Relaxed point defects in Ti2GeSi3 (C2221)

Each is one defect in a periodic cell, named by the atoms that it adds and removes. Nearby atoms may have rearranged, and its site needn't be the most stable one. Unless it was free, the lattice is the bulk crystal's, which may come from another functional.

One interstitial N atom (Ge8NSi24Ti16), relaxed in r2SCAN with the lattice free:
49
Lattice="-4.8715 -8.3684 -0.0051 -4.828 8.343 0.0023 4.8473 0.0089 -8.6527" pbc="T T T"
Ti 1.19 -0.037 -8.651
Ti -1.221 -4.192 -8.644
Si 1.243 -2.825 -8.636
Si 3.668 1.375 -8.608
Si 1.256 5.533 -8.644
Ti -2.423 2.061 -6.653
Ti -2.438 -6.288 -6.483
Ge -0.007 -4.925 -6.513
Si -2.431 -3.474 -6.51
Ti -0.003 -2.103 -6.507
Ge -2.424 -0.768 -6.529
Ge 2.424 -0.73 -6.507
Si -4.855 0.686 -6.518
Si 0.01 0.708 -6.528
Ge 0.021 3.448 -6.519
Si -2.406 4.91 -6.525
Ti 0.019 6.253 -6.511
N -2.382 2.057 -4.748
Ti -3.63 -4.206 -4.36
Si -1.25 -2.821 -4.379
Ti -6.056 -0.044 -4.359
Si 1.164 1.366 -4.37
Si -1.23 5.513 -4.397
Si -1.235 -5.594 -4.318
Si -3.658 -1.386 -4.338
Si 1.184 -1.398 -4.323
Ti -1.242 0.052 -4.344
Ti -3.556 4.065 -4.336
Si -3.771 1.154 -4.201
Si -1.093 3.023 -4.092
Si -2.423 -4.937 -2.203
Ge -4.839 -3.472 -2.16
Ti -2.429 -2.134 -2.182
Si -4.851 -0.775 -2.174
Si 0 -0.759 -2.194
Ge -7.273 0.674 -2.2
Ge -4.828 4.864 -2.196
Ti -2.399 6.243 -2.176
Ti -4.85 -6.324 -2.125
Ge -2.404 0.685 -2.085
Ti -4.84 2.061 -2.138
Si -2.424 3.424 -2.066
Si -3.631 -5.524 -0.103
Si -1.174 -1.404 -0.051
Si -6.032 -1.41 -0.042
Ti -8.501 -0.035 -0.039
Si -6.005 1.287 -0.048
Si -3.595 2.757 -0.003
Ti -6.056 4.134 -0.035

One Ge vacancy (Ge7Si24Ti16), relaxed in r2SCAN:
47
Lattice="4.8428 8.3346 0 4.8428 -8.3346 0 -4.8428 0 -8.5805" pbc="T T T"
Ti -1.21 -4.203 -8.563
Si 1.231 -2.828 -8.552
Si -1.213 -1.397 -8.58
Ti 1.197 -0.043 -8.577
Si 3.682 1.337 -8.55
Ti -1.224 4.128 -8.575
Si 1.185 -5.583 -8.549
Si -1.18 1.34 -8.549
Si 1.257 5.494 -8.542
Ge 2.548 -0.66 -6.465
Si 0 -5.02 -6.436
Si 2.385 -3.492 -6.446
Ti 0 -2.114 -6.436
Ge -2.548 -0.66 -6.406
Si 0 0.67 -6.436
Ti -2.403 2.075 -6.427
Ti 2.403 2.075 -6.444
Ge 0 3.405 -6.436
Si 2.458 4.843 -6.425
Ti 0 6.17 -6.436
Si 3.594 -5.587 -4.258
Ti 1.21 -4.203 -4.308
Si 3.586 -2.84 -4.329
Si 1.213 -1.397 -4.292
Si 6.001 -1.374 -4.275
Ti -1.196 -0.043 -4.295
Ti 3.665 -0.017 -4.278
Si 1.181 1.34 -4.322
Si 6.004 1.337 -4.321
Si 3.658 2.752 -4.322
Ti 1.224 4.128 -4.297
Si 3.612 5.506 -4.32
Si 0.012 -0.76 -2.166
Ti 0.008 2.056 -2.152
Si 2.422 -4.916 -2.145
Ge 4.842 -3.489 -2.143
Ti 2.422 -2.123 -2.145
Si 4.831 -0.76 -2.124
Ge 2.422 0.696 -2.145
Ge 7.264 0.702 -2.145
Ti 4.835 2.056 -2.139
Si 2.422 3.403 -2.145
Ge 4.844 4.846 -2.148
Ti 2.422 6.222 -2.145
Si 8.528 -1.374 -0.016
Ti 1.178 -0.017 -0.012
Si 6.092 2.747 -0.032
